Relaxed surfaces of LiNi2Si (Fm-3m)

Miller indices refer to the conventional cell with roughly a = 5.5 Å. A slab's termination, or an adsorbate's site, needn't be the most stable one. Unless it was free, the lattice is the bulk crystal's, which may come from another functional.

A (110) slab (7 Li, 14 Ni and 7 Si atoms), relaxed in r2SCAN:
28
Lattice="3.8791 0 0 0 5.4859 0 0 0 25.6974" pbc="T T F"
Li 0 0 6.378
Si 0 2.743 7.049
Ni 1.94 1.491 7.202
Ni 1.94 3.995 7.202
Si 1.94 0 8.949
Ni 0 1.342 8.946
Ni 0 4.144 8.946
Li 1.94 2.743 9.088
Li 0 0 10.904
Ni 1.94 1.356 10.914
Si 0 2.743 10.903
Ni 1.94 4.13 10.914
Si 1.94 0 12.849
Ni 0 1.367 12.849
Li 1.94 2.743 12.849
Ni 0 4.119 12.849
Li 0 0 14.794
Ni 1.94 1.356 14.783
Si 0 2.743 14.794
Ni 1.94 4.13 14.783
Li 1.94 2.743 16.609
Si 1.94 0 16.749
Ni 0 1.342 16.752
Ni 0 4.144 16.752
Ni 1.94 1.491 18.495
Ni 1.94 3.995 18.495
Si 0 2.743 18.648
Li 0 0 19.32

A (111) slab (5 Li, 10 Ni and 5 Si atoms), relaxed in r2SCAN with the first 8 atoms held:
20
Lattice="3.8791 0 0 -1.9396 3.3594 0 0 0 29.1047" pbc="T T F"
Ni 0 0 11.781
Li 0 2.24 12.573
Ni 1.94 1.12 13.365
Si 0 0 14.156
Ni 0 2.24 14.948
Li 1.94 1.12 15.74
Ni 0 0 16.532
Si 0 2.24 17.324
Ni 0 0 7.241
Si 0 2.24 7.835
Ni 1.94 1.12 8.512
Li 0 0 9.46
Ni 0 2.24 10.2
Si 1.94 1.12 10.969
Ni 1.94 1.12 18.146
Li 0 0 18.816
Ni 0 2.24 19.727
Si 1.94 1.12 20.567
Ni 0 0 21.016
Li 0 2.24 22.303

A (331) slab (18 Li, 36 Ni and 18 Si atoms), relaxed in r2SCAN:
72
Lattice="3.8791 0 0 0 16.9088 0 0 0 25.387" pbc="T T F"
Li 0 0.064 6.806
Li 1.94 2.996 7.638
Ni 0 6.985 7.577
Li 0 11.428 7.599
Ni 1.94 15.418 7.615
Si 0 14.202 7.713
Si 1.94 5.747 7.753
Ni 0 4.547 8.147
Ni 1.94 13.002 8.139
Si 1.94 0.486 8.834
Ni 0 1.782 8.771
Ni 1.94 10.179 8.757
Si 0 8.902 8.885
Ni 1.94 7.622 9.163
Ni 0 16.066 9.188
Li 0 6.249 9.667
Li 1.94 14.691 9.691
Ni 1.94 4.858 9.915
Ni 0 13.305 9.88
Si 0 3.569 10.204
Si 1.94 11.989 10.171
Ni 1.94 2.251 10.446
Ni 0 10.688 10.42
Li 0 0.882 10.853
Li 1.94 9.333 10.858
Ni 0 8.04 11.109
Ni 1.94 16.507 11.088
Si 1.94 6.698 11.415
Si 0 15.139 11.412
Ni 0 5.339 11.787
Ni 1.94 13.763 11.773
Li 1.94 3.988 12.11
Li 0 12.425 12.074
Ni 0 2.669 12.378
Ni 1.94 11.117 12.371
Si 1.94 1.335 12.694
Si 0 9.789 12.694
Ni 0 0 13.009
Ni 1.94 8.461 13.016
Li 0 7.153 13.313
Li 1.94 15.591 13.277
Ni 1.94 5.816 13.614
Ni 0 14.239 13.6
Si 0 4.44 13.975
Si 1.94 12.881 13.972
Ni 1.94 3.071 14.299
Ni 0 11.538 14.278
Li 0 1.787 14.534
Li 1.94 10.245 14.529
Ni 1.94 0.419 14.941
Ni 0 8.891 14.967
Si 1.94 7.59 15.216
Si 0 16.01 15.183
Ni 0 6.274 15.507
Ni 1.94 14.72 15.472
Li 1.94 4.888 15.696
Li 0 13.329 15.72
Ni 0 3.513 16.199
Ni 1.94 11.957 16.224
Si 0 10.677 16.502
Ni 0 0.888 16.616
Si 1.94 2.184 16.553
Ni 1.94 9.399 16.63
Ni 1.94 6.577 17.248
Ni 0 15.032 17.24
Si 1.94 13.831 17.635
Si 0 5.376 17.674
Li 1.94 16.582 17.749
Ni 1.94 4.16 17.772
Li 0 8.151 17.788
Ni 0 12.594 17.811
Li 0 2.606 18.581

A (210) slab (18 Li, 36 Ni and 18 Si atoms), relaxed in r2SCAN:
72
Lattice="5.4859 0 0 0 12.2669 0 0 0 25.1002" pbc="T T F"
Li 0 3.793 6.642
Si 2.743 3.487 7.2
Li 0 11.898 7.344
Li 2.743 6.155 7.56
Ni 1.403 1.82 7.817
Ni 4.083 1.82 7.817
Ni 1.282 8.176 7.848
Ni 4.204 8.176 7.848
Si 2.743 0.01 8.304
Si 0 6.309 8.271
Ni 1.349 4.391 8.803
Ni 4.137 4.391 8.803
Ni 1.429 10.48 8.923
Ni 4.057 10.48 8.923
Si 0 2.539 9.473
Si 2.743 8.633 9.501
Li 2.743 2.511 9.575
Li 0 8.644 9.617
Ni 1.314 0.604 10.068
Ni 4.172 0.604 10.068
Ni 1.427 6.735 10.065
Ni 4.059 6.735 10.065
Li 0 4.934 10.696
Si 2.743 4.893 10.686
Si 0 11.011 10.692
Li 2.743 11.071 10.751
Ni 1.352 3.071 11.339
Ni 4.134 3.071 11.339
Ni 1.394 9.197 11.367
Ni 4.092 9.197 11.367
Li 0 1.229 11.935
Si 2.743 1.213 11.891
Si 0 7.342 11.903
Li 2.743 7.35 11.951
Ni 1.372 5.52 12.55
Ni 4.114 5.52 12.55
Ni 1.353 11.654 12.55
Ni 4.133 11.654 12.55
Li 2.743 3.691 13.149
Si 0 3.698 13.197
Li 0 9.812 13.165
Si 2.743 9.827 13.209
Ni 1.394 1.844 13.733
Ni 4.092 1.844 13.733
Ni 1.352 7.969 13.761
Ni 4.134 7.969 13.761
Li 2.743 12.236 14.349
Si 0 0.029 14.409
Li 0 6.106 14.405
Si 2.743 6.148 14.414
Ni 1.427 4.305 15.035
Ni 4.059 4.305 15.035
Ni 1.314 10.437 15.033
Ni 4.172 10.437 15.033
Li 0 2.396 15.484
Li 2.743 8.529 15.525
Si 2.743 2.408 15.6
Si 0 8.501 15.627
Ni 1.429 0.56 16.177
Ni 4.057 0.56 16.177
Ni 1.349 6.649 16.297
Ni 4.137 6.649 16.297
Si 0 4.731 16.829
Si 2.743 11.03 16.796
Ni 1.282 2.865 17.252
Ni 4.204 2.865 17.252
Ni 1.403 9.22 17.284
Ni 4.083 9.22 17.284
Li 2.743 4.885 17.54
Li 0 11.409 17.756
Si 2.743 7.553 17.9
Li 0 7.247 18.458
